Relaxed structures from a DFT study of Ca vacancy in CaSi (Cmcm)

They can include metastable forms and reference structures, such as a clean host or a free molecule. Learned potentials proposed many of the starting structures, and made any amorphous part.

A periodic cell (Ca47Si48), relaxed in r2SCAN:
95
Lattice="-9.0873 -10.6957 0 9.0873 -10.6957 0 -9.0873 0 11.703" pbc="T T T"
Ca -4.483 -9.173 0.928
Ca -0.061 -9.173 0.928
Ca -2.272 -3.98 0.897
Ca -0.002 -19.918 0.972
Si -4.528 -16.78 0.979
Si -0.016 -16.78 0.979
Ca -2.272 -14.574 0.988
Ca 2.25 -14.558 0.975
Si -2.272 -11.488 0.996
Si 6.815 -11.455 0.972
Si -6.806 -11.416 0.974
Si 2.263 -11.416 0.975
Ca 4.545 -9.222 0.972
Si -4.584 -6.058 0.978
Si 0.04 -6.059 0.978
Ca 2.294 -3.862 0.974
Si -2.272 -20.663 2.919
Ca -2.272 -17.529 2.938
Si -4.541 -15.315 2.934
Si -0.002 -15.315 2.935
Ca -9.085 -12.175 2.921
Ca -4.546 -12.172 2.926
Ca 0.003 -12.172 2.926
Ca 4.542 -12.175 2.921
Si -2.272 -9.973 2.917
Si -6.805 -9.949 2.919
Si 2.261 -9.949 2.92
Ca -6.817 -6.829 2.918
Ca -2.271 -6.819 2.883
Ca 2.273 -6.829 2.918
Si -4.555 -4.6 2.92
Si 0.012 -4.6 2.92
Ca -4.544 -19.907 4.878
Si -4.545 -16.773 4.889
Si 0.001 -16.773 4.889
Ca -6.816 -14.55 4.875
Ca -2.272 -14.562 4.893
Si -11.359 -11.422 4.876
Si -6.815 -11.417 4.875
Si -2.272 -11.422 4.875
Si 2.272 -11.417 4.876
Ca -9.087 -9.212 4.878
Ca -4.544 -9.212 4.873
Ca 0 -9.212 4.873
Si -4.544 -6.078 4.862
Si 0.001 -6.078 4.862
Ca -6.815 -3.854 4.876
Ca -2.272 -3.866 4.858
Ca -6.817 -17.525 6.833
Si -9.09 -15.315 6.817
Si -4.555 -15.296 6.831
Ca -9.084 -12.172 6.825
Ca -4.546 -12.175 6.83
Ca 0.002 -12.175 6.83
Si -11.359 -9.974 6.834
Si -2.272 -9.967 6.833
Si -6.826 -9.949 6.832
Si 2.282 -9.949 6.832
Ca -6.813 -6.829 6.833
Ca -2.272 -6.833 6.814
Si -9.075 -4.6 6.831
Si -4.541 -4.619 6.817
Ca -4.546 -1.476 6.826
Ca -2.272 -17.515 6.867
Si -9.103 -16.78 8.773
Si -4.584 -16.754 8.773
Ca -11.359 -14.574 8.764
Ca -6.838 -14.558 8.777
Si -11.359 -11.488 8.755
Si -2.272 -11.454 8.78
Si -6.825 -11.416 8.777
Ca -13.57 -9.173 8.823
Ca -9.148 -9.173 8.823
Ca -4.542 -9.222 8.78
Ca -0.002 -9.222 8.78
Si -9.046 -6.059 8.773
Si -4.528 -6.084 8.773
Ca -6.793 -3.862 8.777
Si -6.806 -0.72 8.777
Ca -2.272 -14.676 8.853
Ca -11.359 -17.536 10.728
Ca -6.836 -17.51 10.727
Si -9.109 -15.316 10.728
Si -4.606 -15.313 10.727
Ca -13.633 -12.178 10.727
Ca -9.085 -12.178 10.727
Ca -4.551 -12.194 10.727
Si -11.359 -10.072 10.727
Si -2.272 -9.981 10.727
Si -15.885 -9.948 10.727
Si -6.833 -9.948 10.727
Ca -6.795 -6.815 10.727
Si -9.025 -4.618 10.727
Si -4.522 -4.621 10.727
Ca -9.081 -1.499 10.727
